Relaxed crystal structures

NdZnAl3 (I4mm), relaxed in r2SCAN:
{"group": "I4mm", "cell": {"a": 4.224, "c": 10.957}, "sites": [["Nd", "2a", 0, 0, 0], ["Zn", "2a", 0, 0, 0.3862], ["Al", "2a", 0, 0, 0.6084], ["Al", "4b", 0, 0.5, 0.2541]]}

NdAlB4 (Cmmm), relaxed in r2SCAN:
{"group": "Cmmm", "cell": {"a": 7.452, "b": 9.545, "c": 3.673}, "sites": [["Nd", "4i", 0, 0.3005, 0], ["Al", "4g", 0.1788, 0, 0], ["B", "4h", 0.3756, 0, 0.5], ["B", "4j", 0, 0.0899, 0.5], ["B", "8q", 0.2209, 0.1579, 0.5]]}

Nd2Al2B9 (I4/mmm), relaxed in r2SCAN:
{"group": "I4/mmm", "cell": {"a": 4.151, "c": 36.235}, "sites": [["Nd", "4e", 0, 0, 0.4407], ["Nd", "4e", 0, 0, 0.3356], ["Al", "4e", 0, 0, 0.2068], ["Al", "4d", 0, 0.5, 0.25], ["B", "8i", 0.2998, 0, 0], ["B", "4e", 0, 0, 0.0341], ["B", "4e", 0, 0, 0.0796], ["B", "16n", 0, 0.3004, 0.114], ["B", "4e", 0, 0, 0.149]]}
